Relaxed structures: F-43m ZnTe(111)B on P-3c1 Mg4Ta2O9(0001)

4 cells of ZnTe(111)B on 3 of Mg4Ta2O9(0001), with [1-10] along [1-100]; the film is strained by +3.4% and +3.4% in the plane and −1.8% along its normal. The learned potential PET-MAD placed the film on the substrate, for up to three pairs of terminations. DFT then relaxed up to 6 Å on each side of the interface, with the rest of the substrate held and the rest of the film rigid, and the same atoms of each slab alone.

The interface (36 Mg, 81 O, 18 Ta, 28 Te and 28 Zn atoms), relaxed in r2SCAN+rVV10:
191
Lattice="0 8.8946 0 -7.7029 -4.4473 0 0 0 57.6" pbc="T T F"
Mg -5.136 2.961 7.195
Mg 0 2.961 7.195
Mg -2.568 7.409 7.195
O -5.867 -1.52 7.582
O -3.458 0.121 7.582
O -6.083 1.387 7.579
O -0.947 1.387 7.579
O -3.299 2.927 7.582
O -6.026 4.568 7.582
O -0.89 4.568 7.582
O -3.515 5.834 7.579
O -0.732 7.375 7.582
Ta -5.136 -0.004 8.412
Ta -2.568 4.443 8.412
Ta -0.001 8.89 8.412
Mg -2.568 1.479 8.944
Mg -5.136 5.926 8.944
Mg -0.001 5.926 8.944
O -6.956 -3.149 9.898
O -4.386 -1.299 9.9
O -6.635 -0.003 9.898
O -1.5 -0.003 9.898
O -4.389 1.298 9.898
O -6.954 3.148 9.9
O -1.819 3.148 9.9
O -4.067 4.444 9.898
O -1.821 5.745 9.898
Mg -2.569 -1.483 10.767
Mg -5.136 2.964 10.767
Mg -0.001 2.964 10.767
Ta -5.135 0 11.393
Ta 0 0 11.393
Ta -2.567 4.447 11.393
O -6.103 -1.423 12.212
O -3.419 -0.127 12.212
O -5.883 1.55 12.212
O -0.748 1.55 12.212
O -3.536 3.025 12.212
O -5.987 4.32 12.212
O -0.851 4.32 12.212
O -3.316 5.997 12.212
O -0.968 7.472 12.212
Mg -5.135 -2.965 13.166
Mg -2.568 1.482 13.166
Mg 0 5.93 13.166
Mg -2.568 -1.482 13.617
Mg -5.135 2.965 13.617
Mg 0 2.965 13.617
O -6.735 -3.025 14.57
O -4.387 -1.55 14.57
O -6.852 0.127 14.57
O -1.716 0.127 14.57
O -4.167 1.423 14.57
O -6.955 2.897 14.57
O -1.819 2.897 14.57
O -4.284 4.574 14.57
O -1.6 5.87 14.57
Ta -5.135 0 15.38
Ta 0 0 15.38
Ta -2.568 4.447 15.38
Mg -5.135 -2.965 16.048
Mg -2.568 1.482 16.048
Mg 0 5.93 16.048
O -5.878 -1.287 16.881
O -3.65 0 16.881
O -5.878 1.287 16.881
O -0.743 1.287 16.881
O -3.31 3.161 16.881
O -6.217 4.447 16.881
O -1.082 4.447 16.881
O -3.31 5.734 16.881
O -0.743 7.608 16.881
Mg -2.568 -1.482 17.714
Mg -5.135 2.965 17.714
Mg 0 2.965 17.714
Ta -5.135 0 18.382
Ta 0 0 18.382
Ta -2.568 4.447 18.382
O -6.955 -2.897 19.192
O -4.167 -1.423 19.192
O -6.852 -0.127 19.192
O -1.716 -0.127 19.192
O -4.387 1.55 19.192
O -6.735 3.025 19.192
O -1.6 3.025 19.192
O -4.284 4.32 19.192
O -1.819 5.997 19.192
Mg -5.135 -2.965 20.145
Mg -2.568 1.482 20.145
Mg 0 5.93 20.145
Mg -2.568 -1.482 20.597
Mg -5.135 2.965 20.597
Mg 0 2.965 20.597
O -5.883 -1.55 21.55
O -3.419 0.127 21.55
O -6.103 1.423 21.55
O -0.968 1.423 21.55
O -3.316 2.898 21.55
O -5.987 4.574 21.55
O -0.851 4.574 21.55
O -3.536 5.87 21.55
O -0.748 7.345 21.55
Ta -5.132 -0.004 22.359
Ta -0.005 -0.001 22.359
Ta -2.566 4.452 22.359
Mg -7.687 1.503 23.026
Mg -2.593 1.487 23.026
Mg -5.126 5.907 23.026
O -6.962 -3.138 23.854
O -4.411 -1.305 23.855
O -6.64 -0.011 23.854
O -1.494 0.026 23.855
O -4.424 1.291 23.878
O -6.942 3.187 23.878
O -1.806 3.151 23.854
O -4.041 4.419 23.878
O -1.8 5.729 23.854
Mg 0 2.966 24.593
Mg -2.568 -1.481 24.798
Mg -5.136 2.966 24.887
Ta -5.151 -0.018 25.354
Ta -0.01 0.024 25.354
Ta -2.544 4.445 25.353
O -3.459 -0.122 26.094
O -3.301 5.963 26.091
O -0.946 7.505 26.093
O -5.905 1.467 26.193
O -3.453 3.051 26.192
O -6.05 4.381 26.192
O -6.065 -1.49 26.264
O -0.828 1.552 26.265
O -0.812 4.391 26.264
Mg -2.721 1.42 26.925
Mg -7.684 1.648 26.925
Mg -5.004 5.833 26.922
Zn -0.001 2.967 27.383
Te -3.769 0.789 29.568
Te -3.932 5.256 29.566
Te -0.016 7.329 29.566
Te -0.007 2.978 29.871
Zn -2.574 -1.474 30.447
Zn -6.318 0.835 30.485
Zn -2.704 3.025 30.487
Zn -6.407 5.064 30.484
Te -6.434 -3.704 33.118
Te -2.569 -1.463 33.097
Te -6.399 0.758 33.118
Te -2.578 3.004 33.119
Zn -5.137 -1.464 33.912
Zn -1.286 0.759 33.912
Zn -5.137 2.983 33.912
Zn -1.286 5.207 33.912
Te -5.138 -1.463 36.554
Te -1.286 0.761 36.554
Te -5.138 2.984 36.554
Te -1.286 5.208 36.554
Zn -3.854 0.759 37.364
Zn -0.002 2.983 37.364
Zn -3.854 5.207 37.364
Zn -0.002 7.43 37.364
Te -3.854 0.761 40.006
Te -0.002 2.984 40.006
Te -3.854 5.208 40.006
Te -0.002 7.432 40.006
Zn -6.421 -3.688 40.815
Zn -2.57 -1.464 40.815
Zn -6.421 0.759 40.815
Zn -2.57 2.983 40.815
Te -6.422 -3.687 43.458
Te -2.57 -1.463 43.458
Te -6.422 0.761 43.458
Te -2.57 2.984 43.458
Zn -5.137 -1.464 44.267
Zn -1.286 0.759 44.267
Zn -5.137 2.983 44.267
Zn -1.286 5.207 44.267
Te -5.141 -1.465 46.914
Te -1.292 0.762 46.904
Te -5.139 2.983 46.903
Te -1.292 5.204 46.904
Zn -3.853 0.764 47.747
Zn -0.005 7.429 47.676
Zn -0.011 2.983 47.751
Zn -3.853 5.199 47.751
Zn -6.341 -3.529 50.424
Zn -2.767 -1.467 50.426
Zn -6.343 0.596 50.429
Te -3.783 0.902 50.402
Te -0.186 2.981 50.407
Te -3.779 5.056 50.408
Te -0.014 7.428 50.359

The strained slab of F-43m ZnTe(111)B alone (28 Te and 28 Zn atoms), relaxed in r2SCAN+rVV10:
56
Lattice="0 8.8946 0 -7.7029 -4.4473 0 0 0 34.56" pbc="T T F"
Te -0.009 7.426 6.739
Te -3.849 0.776 6.864
Te -0.024 2.979 6.867
Te -3.856 5.192 6.866
Zn -5.146 -1.467 7.352
Zn -6.533 0.918 7.827
Zn -6.527 5.035 7.826
Zn -2.385 7.419 7.825
Zn -2.586 2.966 7.983
Te -6.431 -3.699 10.482
Te -2.567 -1.467 10.481
Te -6.43 0.764 10.482
Te -2.575 2.981 10.566
Zn -5.144 -1.47 11.304
Zn -1.292 0.754 11.304
Zn -5.144 2.978 11.304
Zn -1.292 5.201 11.304
Te -5.144 -1.468 13.946
Te -1.292 0.755 13.946
Te -5.144 2.979 13.946
Te -1.292 5.203 13.946
Zn -3.86 0.754 14.756
Zn -0.008 2.978 14.756
Zn -3.86 5.201 14.756
Zn -0.008 7.425 14.756
Te -3.86 0.755 17.398
Te -0.009 2.979 17.398
Te -3.86 5.203 17.398
Te -0.009 7.426 17.398
Zn -6.427 -3.693 18.207
Zn -2.576 -1.47 18.207
Zn -6.427 0.754 18.207
Zn -2.576 2.978 18.207
Te -6.428 -3.692 20.849
Te -2.576 -1.468 20.849
Te -6.428 0.755 20.849
Te -2.576 2.979 20.849
Zn -5.144 -1.47 21.659
Zn -1.292 0.754 21.659
Zn -5.144 2.978 21.659
Zn -1.292 5.201 21.659
Te -5.147 -1.47 24.305
Te -1.298 0.757 24.295
Te -5.145 2.977 24.295
Te -1.298 5.198 24.295
Zn -3.859 0.758 25.139
Zn -0.017 2.977 25.143
Zn -3.859 5.194 25.143
Zn -0.011 7.424 25.068
Zn -6.347 -3.534 27.815
Zn -2.773 -1.473 27.818
Zn -6.35 0.591 27.821
Te -3.789 0.897 27.794
Te -0.193 2.975 27.799
Te -3.785 5.051 27.8
Te -0.02 7.422 27.751

The interface (36 Mg, 81 O, 18 Ta, 28 Te and 28 Zn atoms), relaxed in r2SCAN+rVV10:
191
Lattice="0 8.8946 0 -7.7029 -4.4473 0 0 0 60.48" pbc="T T F"
Mg -5.136 2.961 6.777
Mg 0 2.961 6.777
Mg -2.568 7.409 6.777
O -5.867 -1.52 7.165
O -3.458 0.121 7.165
O -6.083 1.387 7.162
O -0.947 1.387 7.162
O -3.299 2.927 7.165
O -6.026 4.568 7.165
O -0.89 4.568 7.165
O -3.515 5.834 7.162
O -0.732 7.375 7.165
Ta -5.136 -0.004 7.995
Ta -2.568 4.443 7.995
Ta -0.001 8.89 7.995
Mg -2.568 1.479 8.527
Mg -5.136 5.926 8.527
Mg -0.001 5.926 8.527
O -6.956 -3.149 9.481
O -4.386 -1.299 9.483
O -6.635 -0.003 9.481
O -1.5 -0.003 9.481
O -4.389 1.298 9.481
O -6.954 3.148 9.483
O -1.819 3.148 9.483
O -4.067 4.444 9.481
O -1.821 5.745 9.481
Mg -2.569 -1.483 10.35
Mg -5.136 2.964 10.35
Mg -0.001 2.964 10.35
Ta -5.135 0 10.976
Ta 0 0 10.976
Ta -2.567 4.447 10.976
O -6.103 -1.423 11.795
O -3.419 -0.127 11.795
O -5.883 1.55 11.795
O -0.748 1.55 11.795
O -3.536 3.025 11.795
O -5.987 4.32 11.795
O -0.851 4.32 11.795
O -3.316 5.997 11.795
O -0.968 7.472 11.795
Mg -5.135 -2.965 12.748
Mg -2.568 1.482 12.748
Mg 0 5.93 12.748
Mg -2.568 -1.482 13.199
Mg -5.135 2.965 13.199
Mg 0 2.965 13.199
O -6.735 -3.025 14.153
O -4.387 -1.55 14.153
O -6.852 0.127 14.153
O -1.716 0.127 14.153
O -4.167 1.423 14.153
O -6.955 2.897 14.153
O -1.819 2.897 14.153
O -4.284 4.574 14.153
O -1.6 5.87 14.153
Ta -5.135 0 14.962
Ta 0 0 14.962
Ta -2.568 4.447 14.962
Mg -5.135 -2.965 15.631
Mg -2.568 1.482 15.631
Mg 0 5.93 15.631
O -5.878 -1.287 16.464
O -3.65 0 16.464
O -5.878 1.287 16.464
O -0.743 1.287 16.464
O -3.31 3.161 16.464
O -6.217 4.447 16.464
O -1.082 4.447 16.464
O -3.31 5.734 16.464
O -0.743 7.608 16.464
Mg -2.568 -1.482 17.297
Mg -5.135 2.965 17.297
Mg 0 2.965 17.297
Ta -5.135 0 17.965
Ta 0 0 17.965
Ta -2.568 4.447 17.965
O -6.955 -2.897 18.775
O -4.167 -1.423 18.775
O -6.852 -0.127 18.775
O -1.716 -0.127 18.775
O -4.387 1.55 18.775
O -6.735 3.025 18.775
O -1.6 3.025 18.775
O -4.284 4.32 18.775
O -1.819 5.997 18.775
Mg -5.135 -2.965 19.728
Mg -2.568 1.482 19.728
Mg 0 5.93 19.728
Mg -2.568 -1.482 20.179
Mg -5.135 2.965 20.179
Mg 0 2.965 20.179
O -5.883 -1.55 21.133
O -3.419 0.127 21.133
O -6.103 1.423 21.133
O -0.968 1.423 21.133
O -3.316 2.898 21.133
O -5.987 4.574 21.133
O -0.851 4.574 21.133
O -3.536 5.87 21.133
O -0.748 7.345 21.133
Ta 0 0 21.939
Ta -2.568 4.447 21.95
Ta -5.135 0 21.955
Mg -5.134 -2.965 22.584
Mg -2.568 1.484 22.583
Mg 0 5.929 22.584
O -6.954 -3.142 23.437
O -1.504 -0.002 23.437
O -6.947 3.147 23.436
O -4.388 -1.299 23.461
O -6.634 0.003 23.463
O -4.383 1.297 23.462
O -1.817 3.148 23.453
O -4.068 4.447 23.452
O -1.817 5.747 23.452
Mg -7.698 -1.481 24.424
Mg -2.571 -1.478 24.421
Mg -5.136 2.96 24.422
Ta -7.702 -4.446 24.907
Ta -2.568 4.45 24.935
Ta -5.136 -0.002 24.954
O -0.721 1.513 25.747
O -6.031 4.315 25.744
O -0.95 7.513 25.741
O -6.063 -1.401 25.797
O -3.459 -0.105 25.795
O -5.882 1.503 25.796
O -3.52 3.068 25.78
O -0.896 4.316 25.78
O -3.29 5.964 25.778
Mg -2.553 1.504 26.157
Mg -5.125 5.904 26.173
Mg -0.024 5.935 26.163
Te -1.275 2.223 28.987
Te -5.186 4.51 29.005
Te -1.25 6.756 28.992
Zn -0.009 0.049 30.008
Zn -3.525 2.835 30.085
Zn -0.66 4.494 30.086
Zn -3.525 6.156 30.089
Te -3.845 -2.146 32.628
Te -7.686 0.032 32.625
Te -0.002 0.053 32.645
Te -3.879 2.268 32.627
Zn -6.421 -2.207 33.433
Zn -2.541 0.067 33.434
Zn -6.452 2.29 33.433
Zn -2.57 4.496 33.45
Te -6.416 -2.165 36.083
Te -2.564 0.058 36.083
Te -6.416 2.282 36.083
Te -2.564 4.506 36.083
Zn -5.132 0.057 36.893
Zn -1.28 2.281 36.893
Zn -5.132 4.504 36.893
Zn -1.28 6.728 36.893
Te -5.132 0.058 39.535
Te -1.28 2.282 39.535
Te -5.132 4.506 39.535
Te -1.28 6.729 39.535
Zn -7.699 -4.39 40.344
Zn -3.848 -2.167 40.344
Zn -7.699 0.057 40.344
Zn -3.848 2.281 40.344
Te -7.7 -4.389 42.986
Te -3.848 -2.165 42.986
Te -7.7 0.058 42.986
Te -3.848 2.282 42.986
Zn -6.416 -2.167 43.796
Zn -2.564 0.057 43.796
Zn -6.416 2.281 43.796
Zn -2.564 4.504 43.796
Te -6.416 -2.165 46.438
Te -2.564 0.058 46.438
Te -6.416 2.282 46.438
Te -2.564 4.506 46.438
Zn -5.136 0.058 47.214
Zn -1.275 2.286 47.206
Zn -5.13 4.505 47.179
Zn -1.275 6.724 47.202
Te -5.251 0.056 49.914
Te -1.229 2.373 49.902
Te -5.133 4.501 49.926
Te -1.232 6.639 49.889
Zn -3.804 -2.086 50.082
Zn -0.089 0.055 50.084
Zn -3.804 2.197 50.092
Zn -0.013 4.513 51.245
Te -0.126 4.601 53.652

The strained slab of F-43m ZnTe(111)B alone (28 Te and 28 Zn atoms), relaxed in r2SCAN+rVV10:
56
Lattice="0 8.8946 0 -7.7029 -4.4473 0 0 0 38.4" pbc="T T F"
Te -1.272 2.233 6.877
Te -5.189 4.496 6.876
Te -1.265 6.765 6.875
Zn -0.008 0.051 7.912
Zn -3.538 2.833 7.972
Zn -0.655 4.498 7.968
Zn -3.535 6.161 7.967
Te -3.868 -2.162 10.512
Te -7.695 0.047 10.512
Te -0.009 0.047 10.543
Te -3.87 2.254 10.514
Zn -6.441 -2.201 11.319
Zn -2.551 0.044 11.318
Zn -6.444 2.291 11.319
Zn -2.578 4.491 11.335
Te -6.427 -2.183 13.967
Te -2.576 0.041 13.967
Te -6.427 2.264 13.967
Te -2.576 4.488 13.967
Zn -5.143 0.039 14.776
Zn -1.292 2.263 14.776
Zn -5.143 4.487 14.776
Zn -1.292 6.71 14.776
Te -5.144 0.041 17.419
Te -1.292 2.264 17.419
Te -5.144 4.488 17.419
Te -1.292 6.712 17.419
Zn -3.86 -2.184 18.228
Zn -0.008 0.039 18.228
Zn -3.86 2.263 18.228
Zn -0.008 4.487 18.228
Te -3.86 -2.183 20.87
Te -0.008 0.041 20.87
Te -3.86 2.264 20.87
Te -0.008 4.488 20.87
Zn -6.427 -2.184 21.68
Zn -2.576 0.039 21.68
Zn -6.427 2.263 21.68
Zn -2.576 4.487 21.68
Te -6.427 -2.183 24.322
Te -2.576 0.041 24.322
Te -6.427 2.264 24.322
Te -2.576 4.488 24.322
Zn -5.147 0.04 25.098
Zn -1.287 2.268 25.09
Zn -5.141 4.487 25.063
Zn -1.287 6.706 25.086
Te -5.263 0.039 27.798
Te -1.241 2.355 27.786
Te -5.145 4.483 27.81
Te -1.244 6.621 27.773
Zn -3.816 -2.104 27.966
Zn -0.101 0.038 27.968
Zn -3.816 2.179 27.976
Zn -0.025 4.495 29.129
Te -0.138 4.584 31.536
